Relaxed point defects in GaAl3P4 (P-43m)

Each is one defect in a periodic cell, named by the atoms that it adds and removes. Nearby atoms may have rearranged, and its site needn't be the most stable one. Unless it was free, the lattice is the bulk crystal's, which may come from another functional.

Zn in place of one Ga atom (Al18Ga5P24Zn, charge -1), relaxed in r2SCAN:
48
Lattice="-5.4738 -5.4738 5.4738 -5.4738 5.4738 5.4738 -5.4738 0 -10.9475" pbc="T T T"
P -6.839 1.366 -6.851
Al -8.222 -2.745 -5.459
Ga -5.473 -0.001 -5.485
Al -8.22 2.744 -5.503
P -9.575 -4.098 -4.103
P -6.84 -1.364 -4.105
P -9.58 1.376 -4.108
Al -10.93 -2.746 -2.752
Al -5.47 -2.73 -2.735
Al -8.213 0.009 -2.744
Al -2.723 0.026 -2.73
Al -10.973 2.744 -2.748
P -6.84 -4.101 -1.366
P -9.577 -1.362 -1.372
P -4.094 -1.368 -1.373
P -12.321 1.366 -1.367
P -6.841 1.373 -1.371
P -9.574 4.104 -1.38
Al -8.21 -2.728 -0.003
Ga -10.954 -0.001 -0.002
Ga -5.464 0.001 -0.004
Al -8.21 2.746 -0.003
P -9.58 -4.101 1.361
P -12.324 -1.369 1.367
P -6.84 -1.361 1.365
P -9.578 1.373 1.366
P -4.095 1.366 1.362
P -6.844 4.103 1.373
Al -10.949 -2.73 2.729
Al -5.488 -2.746 2.745
Al -13.695 0.026 2.723
Al -8.206 0.009 2.737
Al -2.723 -0.024 2.722
Al -5.447 2.743 2.742
P -6.844 -4.098 4.097
P -9.578 -1.365 4.098
P -4.104 -1.371 4.101
P -6.841 1.375 4.103
P -4.104 4.102 4.1
Zn -5.47 -5.469 5.469
Al -8.196 -2.745 5.452
Ga -10.946 -0.001 5.477
Ga -5.473 -0.008 5.471
Al -8.198 2.745 5.497
P -6.842 -1.37 6.841
P -9.579 1.366 6.843
P -6.839 4.104 6.839
Al -8.222 -0.022 8.22

Zn in place of one Ga atom (Al18Ga5P24Zn, charge +1), loosely relaxed in r2SCAN:
48
Lattice="-5.4738 -5.4738 5.4738 -5.4738 5.4738 5.4738 -5.4738 0 -10.9475" pbc="T T T"
P -6.889 1.364 -6.857
Al -8.133 -2.782 -5.59
Ga -5.479 -0.012 -5.507
Ga -10.942 -0.003 -5.432
Al -8.132 2.802 -5.391
P -9.361 -4.567 -4.575
P -6.843 -1.406 -4.147
P -4.117 1.345 -4.145
P -9.536 1.385 -4.134
Al -8.179 -0.009 -2.786
Al -10.874 2.78 -2.783
Al -11.053 -2.745 -2.742
Al -2.803 0.015 -2.73
Al -13.644 0.114 -2.671
Al -5.398 2.692 -2.709
P -9.538 -1.443 -1.469
P -4.13 -1.371 -1.351
P -12.155 1.401 -1.422
P -6.842 1.366 -1.383
P -9.54 4.138 -1.404
P -14.866 -0.839 -0.836
Al -8.208 -2.763 -0.021
Ga -10.881 -0.032 -0.04
Ga -5.516 0.004 0.012
Zn -0.522 -0.001 0
Al -8.211 2.741 -0.027
P -9.547 1.367 1.349
P -12.151 -1.415 1.395
P -6.873 -1.37 1.364
P -4.129 1.402 1.426
P -6.883 4.143 1.378
P -1.493 -1.427 1.471
Al -5.53 -2.737 2.749
Al -13.58 -0.083 2.68
Al -8.22 -0.001 2.743
Al -5.676 2.649 2.669
Al -10.939 2.731 2.714
Al -2.819 -0.029 2.792
P -6.992 -4.019 4.06
P -4.16 -1.403 4.144
P -9.599 -1.341 4.126
P -12.322 1.373 4.065
P -6.882 1.369 4.183
Al -8.273 -2.693 5.491
Ga -10.977 0.01 5.463
Al -8.288 2.731 5.535
P -6.891 -1.356 6.87
P -9.635 1.347 6.881

Zn in place of one Ga atom (Al18Ga5P24Zn, atomic moments summing to 0.5 μB), relaxed in r2SCAN:
48
Lattice="-5.4738 -5.4738 5.4738 -5.4738 5.4738 5.4738 -5.4738 0 -10.9475" pbc="T T T"
Al -8.196 -0.019 -8.222
P -6.831 1.363 -6.848
Al -8.207 -2.729 -5.48
Ga -5.464 -0.005 -5.476
Al -8.214 2.729 -5.5
P -9.581 -4.067 -4.117
P -6.838 -1.361 -4.102
P -9.579 1.378 -4.109
Al -10.952 -2.732 -2.746
Al -8.209 0.011 -2.744
Al -2.714 0 -2.718
Al -10.97 2.734 -2.748
Al -5.479 2.739 -2.742
P -6.854 -4.096 -1.38
P -15.04 -1.372 -1.374
P -9.572 -1.359 -1.374
P -4.095 -1.372 -1.368
P -12.323 1.365 -1.369
P -6.837 1.374 -1.366
P -9.58 4.102 -1.379
Al -8.209 -2.728 -0.002
Ga -10.955 -0.003 -0.006
Ga -5.461 -0.001 -0.003
Al -8.21 2.74 -0.004
P -9.566 -4.096 1.374
P -12.323 -1.372 1.36
P -6.842 -1.357 1.368
P -1.375 -1.371 1.367
P -9.581 1.374 1.36
P -4.095 1.366 1.366
P -6.838 4.102 1.374
Al -5.467 -2.732 2.737
Al -13.704 -0.002 2.712
Al -8.21 0.01 2.737
Al -10.94 2.74 2.736
Al -5.451 2.733 2.744
P -6.836 -4.066 4.112
P -9.582 -1.362 4.094
P -4.102 -1.356 4.101
P -6.842 1.378 4.104
Al -8.212 -2.729 5.472
Ga -10.955 -0.007 5.469
Ga -5.472 -0.002 5.47
Al -8.204 2.732 5.495
Zn -5.471 5.424 5.467
P -6.844 -1.355 6.839
P -9.588 1.362 6.84
Al -8.222 -0.016 8.215
